Relaxed surfaces of Cs3KLi2P2O8 (P21/m)

Miller indices refer to the conventional cell with roughly a = 11.7 Å, b = 5.8 Å, c = 8.2 Å, beta = 91.9°. A slab's termination, or an adsorbate's site, needn't be the most stable one. Unless it was free, the lattice is the bulk crystal's, which may come from another functional.

A (100) slab (6 Cs, 2 K, 4 Li, 16 O and 4 P atoms), relaxed in r2SCAN:
32
Lattice="5.7975 0 0 0 8.2092 0 0 0 26.2954" pbc="T T F"
Cs 4.348 0.767 8.276
Cs 1.449 4.085 8.511
O 1.449 0.625 9.087
O 4.348 3.79 9.14
O 0.177 6.715 9.654
O 2.722 6.715 9.654
Li 4.348 5.743 9.831
P 1.449 7.547 9.941
P 4.348 3.367 10.636
Li 1.449 1.656 10.797
O 3.097 2.523 10.963
O 5.599 2.523 10.963
O 1.449 7.986 11.445
O 4.348 4.674 11.461
K 4.348 8.176 11.831
Cs 1.449 4.951 12.244
Cs 4.348 3.053 14.051
K 1.449 8.037 14.465
O 1.449 3.33 14.835
O 4.348 0.018 14.85
O 0.199 5.481 15.332
O 2.7 5.481 15.332
Li 4.348 6.348 15.498
P 1.449 4.637 15.659
P 4.348 0.457 16.354
Li 1.449 2.262 16.464
O 3.076 1.289 16.641
O 5.621 1.289 16.641
O 1.449 4.214 17.156
O 4.348 7.379 17.209
Cs 4.348 3.92 17.784
Cs 1.449 7.237 18.02

A (011) slab (18 Cs, 6 K, 12 Li, 48 O and 12 P atoms), relaxed in r2SCAN:
96
Lattice="10.05 0 0 -0.1675 11.7982 0 0 0 30.1948" pbc="T T F"
Li 5.995 8.403 8.571
Li 0.915 9.075 8.571
O 1.919 7.532 8.876
O 6.941 9.983 8.914
Cs 2.632 1.117 9.042
O 4.397 7.973 9.222
O 9.388 9.444 9.336
O 2.623 9.855 9.337
Cs 8.088 0.956 9.384
O 0.09 3.507 9.438
Cs 3.077 4.916 9.373
O 5.344 2.577 9.502
K 7.559 4.73 9.515
O 7.533 7.663 9.57
P 2.97 8.365 9.639
P 7.937 9.162 9.766
P 5.281 2.719 11.036
P 0.195 3.252 10.951
Cs 0.029 6.787 11.085
Cs 5.026 10.779 11.12
O 0.582 1.762 11.232
O 2.858 8.099 11.163
O 7.783 9.547 11.257
O 5.6 4.202 11.44
O 3.882 2.307 11.56
O 8.882 3.594 11.615
O 1.305 4.109 11.609
O 6.355 1.829 11.717
K 5.646 7.212 11.658
Cs 0.895 10.525 11.759
Li 2.176 2.541 12.356
Li 7.187 3.463 12.451
Li 2.687 8.192 13.021
Li 7.693 9.189 13.088
O 8.575 7.516 13.636
Cs 8.998 1.135 13.675
O 3.522 9.888 13.676
O 1.011 7.984 13.849
K 4.22 4.474 13.925
O 5.989 9.383 13.91
O 4.242 7.533 14.098
O 9.319 9.825 14.166
Cs 4.864 0.897 14.292
O 2.077 2.343 14.251
O 6.978 3.619 14.296
Cs 9.906 4.85 14.318
P 9.653 8.32 14.391
P 4.575 9.028 14.418
P 1.98 2.58 15.777
P 6.952 3.288 15.804
Cs 6.699 6.758 15.877
O 9.627 7.989 15.899
O 4.478 9.265 15.943
Cs 1.691 10.712 15.903
O 7.286 1.783 16.029
O 2.313 4.075 16.097
O 0.566 2.225 16.285
O 5.545 3.624 16.345
K 2.335 7.135 16.269
O 3.033 1.72 16.519
Cs 7.607 10.474 16.52
O 8.031 4.092 16.559
Li 8.912 2.42 17.106
Li 3.868 3.416 17.173
Li 9.418 8.146 17.744
Li 4.379 9.067 17.839
Cs 5.66 1.083 18.436
K 0.909 4.396 18.537
O 0.2 9.779 18.478
O 5.25 7.499 18.586
O 7.723 8.015 18.58
O 2.673 9.301 18.635
O 0.955 7.407 18.754
O 8.822 2.061 18.937
O 3.697 3.509 19.032
O 5.973 9.846 18.963
Cs 1.529 0.829 19.075
Cs 6.526 4.821 19.11
P 6.36 8.356 19.243
P 1.274 8.889 19.159
P 8.668 2.446 20.429
P 3.585 3.243 20.555
O 9.072 3.945 20.624
K 9.046 6.878 20.68
O 1.212 9.031 20.693
Cs 3.478 6.692 20.822
O 6.465 8.101 20.756
Cs 8.517 10.653 20.811
O 3.932 1.753 20.858
O 7.217 2.164 20.859
O 2.158 3.636 20.973
Cs 3.923 10.491 21.152
O 9.664 1.625 21.28
O 4.636 4.076 21.318
Li 5.64 2.533 21.624
Li 0.56 3.205 21.623

A (001) slab (12 Cs, 4 K, 8 Li, 32 O and 8 P atoms), relaxed in r2SCAN with the first 32 atoms held:
64
Lattice="5.7975 0 0 0 11.7994 0 0 0 33.4892" pbc="T T F"
Li 4.348 3.677 12.972
O 0.181 9.559 13.234
O 2.718 9.559 13.234
Cs 1.449 1.069 13.837
O 4.348 1.971 14.018
P 1.449 9.255 14.064
O 1.449 7.757 14.514
K 1.449 4.651 14.609
K 4.348 7.433 14.761
O 4.348 4.327 14.856
P 4.348 2.83 15.306
O 1.449 10.114 15.352
Cs 4.348 11.016 15.533
O 3.08 2.526 16.137
O 5.616 2.526 16.137
Li 1.449 8.407 16.398
Li 1.449 2.752 17.091
O 3.098 8.276 17.288
O 5.599 8.276 17.288
Cs 4.348 5.183 17.854
O 1.449 4.414 18.13
P 4.348 8.613 18.128
O 4.348 10.119 18.533
Cs 1.449 10.755 18.599
Cs 4.348 1.472 18.979
O 1.449 2.109 19.045
O 4.348 7.814 19.449
P 1.449 3.615 19.45
Cs 1.449 7.044 19.724
O 0.199 3.951 20.29
O 2.7 3.951 20.29
Li 4.348 9.475 20.487
Li 1.449 8.012 8.424
O 3.079 8.227 9.047
O 5.617 8.227 9.047
Cs 4.348 5.028 9.542
O 1.449 4.23 9.897
P 4.348 8.533 9.874
O 4.348 10.005 10.359
Cs 1.449 10.646 10.465
O 1.449 1.901 10.945
Cs 4.348 1.26 11.032
P 1.449 3.43 11.205
O 4.348 7.655 11.152
Cs 1.449 6.841 11.555
O 0.193 3.806 12.052
O 2.706 3.806 12.052
Li 4.348 9.303 12.257
Li 4.348 3.802 21.194
O 0.176 9.652 21.453
O 2.723 9.652 21.453
Cs 1.449 1.241 22.116
K 4.348 7.329 22.349
P 1.449 9.327 22.303
O 4.348 2.206 22.419
O 1.449 7.805 22.625
K 1.449 4.981 22.759
O 4.348 4.65 22.956
P 4.348 3.228 23.592
O 1.449 10.213 23.557
Cs 4.348 11.056 23.815
O 3.064 3.03 24.428
O 5.632 3.03 24.428
Li 1.449 2.939 25.125

A (100) slab (6 Cs, 2 K, 4 Li, 16 O and 4 P atoms), relaxed in r2SCAN:
32
Lattice="5.7975 0 0 0 8.2092 0 0 0 26.3497" pbc="T T F"
Cs 4.348 3.087 8.085
K 1.449 7.906 8.848
O 1.449 3.297 8.876
O 4.348 0.107 9.043
O 0.189 5.456 9.39
O 2.709 5.456 9.39
Li 4.348 6.388 9.575
P 1.449 4.611 9.688
P 4.348 0.495 10.548
Li 1.449 2.271 10.604
O 3.079 1.312 10.892
O 5.617 1.312 10.892
O 1.449 4.187 11.194
O 4.348 7.376 11.352
Cs 4.348 4.151 11.897
Cs 1.449 7.125 12.273
Cs 4.348 0.674 14.077
Cs 1.449 3.648 14.453
O 1.449 0.423 14.997
O 4.348 3.612 15.156
O 0.18 6.487 15.458
O 2.718 6.487 15.458
Li 4.348 5.528 15.745
P 1.449 7.304 15.802
P 4.348 3.188 16.662
Li 1.449 1.411 16.775
O 3.088 2.343 16.96
O 5.608 2.343 16.96
O 1.449 7.692 17.306
O 4.348 4.502 17.474
K 4.348 8.102 17.502
Cs 1.449 4.712 18.265

A (11-1) slab (18 Cs, 6 K, 12 Li, 48 O and 12 P atoms), relaxed in r2SCAN:
96
Lattice="10.05 0 0 -3.5119 12.669 0 0 0 29.2838" pbc="T T F"
Cs 2.613 3.252 8.316
O 0.206 5 8.337
Cs 0.209 8.039 8.26
Cs 8.03 2.855 8.833
O 5.283 3.892 8.851
Li -2.325 11.459 9.302
O 3.596 12.231 9.373
K 6.145 8.645 9.559
Li 2.622 10.659 9.668
O 6.055 11.692 9.775
O -0.68 12.194 9.839
P 0.284 5.22 9.853
O 5.586 6.167 10.017
O -1.504 9.869 10.037
P 5.291 4.648 10.183
O 1.398 6.239 10.214
O 0.983 10.27 10.233
O -1.068 5.748 10.386
P 4.638 11.701 10.375
O 0.664 3.885 10.578
P -0.403 10.854 10.565
O 4.209 10.214 10.689
O 3.939 4.452 10.922
Cs 5.19 1.208 11.029
O 6.43 4.079 11.09
Li 7.238 5.861 11.054
Li 2.196 4.912 11.428
O 4.613 12.525 11.675
Cs 1.083 1.128 11.774
K 4.029 7.123 12.041
O -0.515 11.032 12.093
Cs -0.092 7.868 12.299
O 6.985 6.767 12.693
Cs 6.699 10.021 12.701
Cs -1.07 4.119 12.974
K 2.536 10.669 13.046
O 2.047 5.446 13.277
Li 7.905 0.339 13.484
O 3.666 1.115 13.706
Cs 4.909 4.053 13.747
Li -0.67 11.959 13.777
O 6.141 0.715 14.075
P 6.961 6.955 14.223
O 9.477 1.28 14.326
O 2.324 7.781 14.26
P 1.987 6.283 14.575
O 5.56 7.464 14.635
O -1.998 7.969 14.649
O 5.209 11.604 14.634
O -2.349 12.109 14.649
P 4.736 0.621 14.709
O 7.295 5.623 14.958
O 0.887 11.792 15.024
P 6.3 12.618 15.061
O 0.581 6.188 15.209
Cs 1.814 2.851 15.537
Li 3.881 7.613 15.507
O 3.057 5.789 15.577
Li -1.182 6.565 15.8
O 4.675 1.458 16.007
K 0.675 8.904 16.238
Cs 7.793 2.785 16.31
O 9.788 0.136 16.59
Cs 6.562 9.551 16.582
Cs 3.303 11.704 16.985
O 3.726 8.541 17.191
K -0.818 12.449 17.243
Cs 5.639 5.776 17.51
O -1.403 7.047 17.609
Li 4.527 1.992 17.856
Li 9.534 1.043 18.229
O 0.293 2.825 18.194
Cs 1.533 5.696 18.255
O 2.784 2.452 18.362
O -0.998 9.358 18.595
O 6.059 3.019 18.706
P 3.613 8.718 18.719
O 7.79 1.155 18.898
P -1.427 7.872 18.909
O 5.324 0.664 19.07
P 1.431 2.256 19.1
O 2.227 9.303 19.051
O 4.714 9.703 19.247
O 1.137 0.737 19.266
P 6.438 1.684 19.43
O 3.891 7.378 19.445
O 7.206 7.881 19.509
Li 0.588 8.914 19.616
K -2.934 10.927 19.725
O -0.385 7.342 19.911
Li 5.536 8.114 19.982
O 1.439 3.012 20.433
Cs 8.742 4.049 20.451
O 6.517 1.904 20.947
Cs 4.109 3.651 20.968
Cs 3.002 11.533 21.024

A (20-1) slab (18 Cs, 6 K, 12 Li, 48 O and 12 P atoms), relaxed in r2SCAN:
96
Lattice="5.7975 0 0 0 20.0514 0 0 0 33.422" pbc="T T F"
Cs 4.348 10.099 8.339
O 1.449 10.321 8.866
O 1.449 12.709 9.791
Cs 1.449 7.545 9.877
P 1.449 11.213 10.13
Cs 4.348 13.481 10.421
O 4.348 8.202 10.607
K 4.348 17.512 10.892
O 1.449 17.966 10.85
O 0.189 10.88 10.992
O 2.71 10.88 10.992
Li 4.348 0.52 11.313
Li 4.348 10.089 11.439
O 0.172 20.015 11.647
O 2.727 20.015 11.647
P 1.449 19.152 11.83
P 4.348 7.682 12.064
O 3.078 6.841 12.326
O 5.618 6.841 12.326
Li 1.449 16.721 12.358
O 3.097 15.883 12.728
O 5.599 15.883 12.728
Cs 4.348 4.018 12.936
O 4.348 8.929 13.008
Cs 1.449 13.109 13.01
Li 1.449 6.185 13.063
K 1.449 9.352 13.136
O 1.449 18.566 13.268
O 4.348 13.809 13.487
P 4.348 15.35 13.463
O 1.449 4.24 13.616
Cs 4.348 18.841 14.247
Cs 1.449 1.336 14.608
O 4.348 15.823 14.947
O 1.449 6.289 15.004
P 1.449 4.747 15.083
Cs 4.348 6.935 15.418
K 4.348 10.69 15.426
O 4.348 1.586 15.522
O 1.449 11.11 15.501
Li 4.348 13.842 15.48
Cs 1.449 16.122 15.515
O 0.198 4.242 15.837
O 2.7 4.242 15.837
Li 4.348 3.442 16.241
O 0.183 13.21 16.202
O 2.715 13.21 16.202
P 1.449 12.355 16.444
P 4.348 1.059 16.978
O 3.082 0.204 17.22
O 5.614 0.204 17.22
Li 1.449 9.972 17.181
O 3.097 9.171 17.585
O 5.599 9.171 17.585
O 4.348 2.303 17.921
O 1.449 11.827 17.9
Cs 4.348 17.343 17.907
Li 1.449 19.623 17.942
K 1.449 2.723 17.996
Cs 1.449 6.478 18.004
P 4.348 8.666 18.339
O 4.348 7.124 18.418
O 1.449 17.642 18.475
Cs 4.348 12.078 18.814
Cs 1.449 14.623 19.175
O 4.348 9.174 19.806
O 1.449 19.655 19.935
P 1.449 18.115 19.959
O 4.348 14.899 20.154
K 4.348 4.062 20.286
Cs 4.348 0.305 20.412
O 1.449 4.484 20.414
Li 4.348 7.228 20.359
Cs 1.449 9.396 20.486
O 0.199 17.582 20.694
O 2.7 17.582 20.694
O 0.179 6.573 21.096
O 2.72 6.573 21.096
Li 4.348 16.743 21.064
P 1.449 5.732 21.358
P 4.348 14.313 21.592
O 3.07 13.45 21.775
O 5.626 13.45 21.775
Li 1.449 3.324 21.983
Li 1.449 12.894 22.109
O 3.088 2.533 22.43
O 5.608 2.533 22.43
K 1.449 15.953 22.53
O 4.348 15.499 22.572
O 1.449 5.211 22.815
Cs 1.449 19.984 23.001
P 4.348 2.2 23.292
Cs 4.348 5.868 23.545
O 4.348 0.705 23.631
O 4.348 3.092 24.556
Cs 1.449 3.314 25.083
